Relaxed surfaces of MoTiV4O9 (P321)

Miller indices refer to the conventional cell with roughly a = 5.0 Å, c = 14.0 Å. A slab's termination, or an adsorbate's site, needn't be the most stable one. Unless it was free, the lattice is the bulk crystal's, which may come from another functional.

A (01-12) slab with CO added as an adsorbate (CMo4O37Ti4V16, net moment 12.5 μB), relaxed in RPBE with the first 30 atoms held:
62
Lattice="5.0358 0 0 0 16.9071 0 0 0 20.9616" pbc="T T F"
O 1.776 2.909 6.065
O 0.842 0.034 6.218
O 0.916 5.724 6.269
O 1.682 8.499 6.276
O 0.888 11.311 6.261
O 1.702 14.133 6.262
V 0.143 9.544 6.742
V 2.408 12.321 6.726
V 0.143 15.142 6.709
Mo 2.464 1.097 6.788
V 0.35 3.897 6.795
Ti 2.398 6.731 6.801
O 4.233 2.292 7.282
O 3.517 5.125 7.301
O 4.09 7.897 7.273
O 3.49 10.675 7.273
O 4.093 13.478 7.276
O 3.48 16.218 7.295
V 0 0.54 8.029
Mo 2.518 3.364 8.033
V 0 6.294 8.1
V 2.518 9.091 8.088
V 0 11.866 8.062
Ti 2.518 14.701 8.073
O 1.747 7.209 8.545
O 0.795 9.995 8.536
O 1.722 12.798 8.507
O 0.827 15.572 8.493
O 1.666 1.492 8.626
O 0.77 4.411 8.598
O 3.371 9.173 9.846
O 3.311 14.773 9.839
O 4.215 0.702 9.873
O 3.379 3.549 9.937
O 4.248 6.372 9.9
O 4.234 11.997 9.88
V 0.002 10.127 10.449
V 2.506 12.897 10.433
V 2.585 1.644 10.519
Ti 0.07 4.457 10.521
V 2.566 7.334 10.471
Mo 5.002 15.773 10.587
O 1.021 2.896 11.152
O 1.591 5.708 11.204
O 0.987 8.516 11.179
O 1.617 11.259 11.182
O 0.997 14.036 11.201
O 1.728 16.816 11.277
V 4.922 6.884 11.641
V 2.715 9.628 11.612
V 2.68 4.023 11.701
Ti 4.911 12.424 11.664
V 2.928 15.267 11.681
Mo 0.025 1.168 11.937
O 3.419 2.287 12.237
O 4.243 5.068 12.177
O 3.446 7.89 12.194
O 4.217 10.657 12.207
O 3.398 13.422 12.212
O 4.333 16.142 12.506
C 0.695 1.385 13.808
O 1.055 1.46 14.913

A (01-12) slab with CO added as an adsorbate (CMo4O37Ti4V16, net moment 16.6 μB), relaxed in RPBE with the first 30 atoms held:
62
Lattice="5.0358 0 0 0 16.9071 0 0 0 20.9616" pbc="T T F"
O 4.301 16.26 6.07
O 3.375 2.224 6.216
O 4.23 5.026 6.242
O 3.414 7.834 6.295
O 4.198 10.66 6.301
O 3.438 13.434 6.266
V 2.679 4.015 6.706
V 4.926 6.809 6.729
Mo 4.996 1.165 6.796
V 2.638 9.596 6.755
Ti 4.911 12.429 6.791
V 2.878 15.278 6.79
O 0.974 2.948 7.292
O 1.574 5.687 7.269
O 0.974 8.464 7.276
O 1.583 11.256 7.272
O 0.992 14.028 7.303
O 1.719 16.864 7.276
V 2.518 1.722 8.024
Mo 0 15.796 8.033
Ti 0 4.473 8.063
V 2.518 7.272 8.075
V 0 10.051 8.098
V 2.518 12.856 8.106
O 3.343 3.587 8.494
O 4.241 6.358 8.503
O 3.308 9.161 8.542
O 4.261 11.951 8.549
O 4.186 0.763 8.626
O 3.286 14.747 8.6
O 0.771 4.414 9.845
O 1.708 1.606 9.875
O 1.728 7.209 9.897
O 0.831 10 9.899
O 1.741 12.781 9.905
O 0.854 15.65 9.944
V 5.013 6.299 10.443
V 2.571 9.093 10.439
V 0.075 0.69 10.53
V 0.021 11.904 10.465
Ti 2.593 14.808 10.514
Mo 2.464 3.435 10.615
O 3.504 5.175 11.21
O 4.091 7.922 11.214
O 3.531 10.691 11.224
O 4.13 13.532 11.197
O 3.53 16.352 11.156
O 4.249 2.413 11.303
V 0.435 3.938 11.688
Ti 2.367 6.725 11.655
V 0.188 9.546 11.695
V 2.443 12.332 11.675
V 0.138 15.209 11.714
Mo 2.528 1.155 11.958
O 0.889 0.038 12.246
O 1.703 8.534 12.21
O 0.916 11.342 12.195
O 1.745 14.175 12.151
O 0.847 5.785 12.251
O 1.848 3.113 12.549
C 3.182 0.933 13.831
O 3.537 0.844 14.937
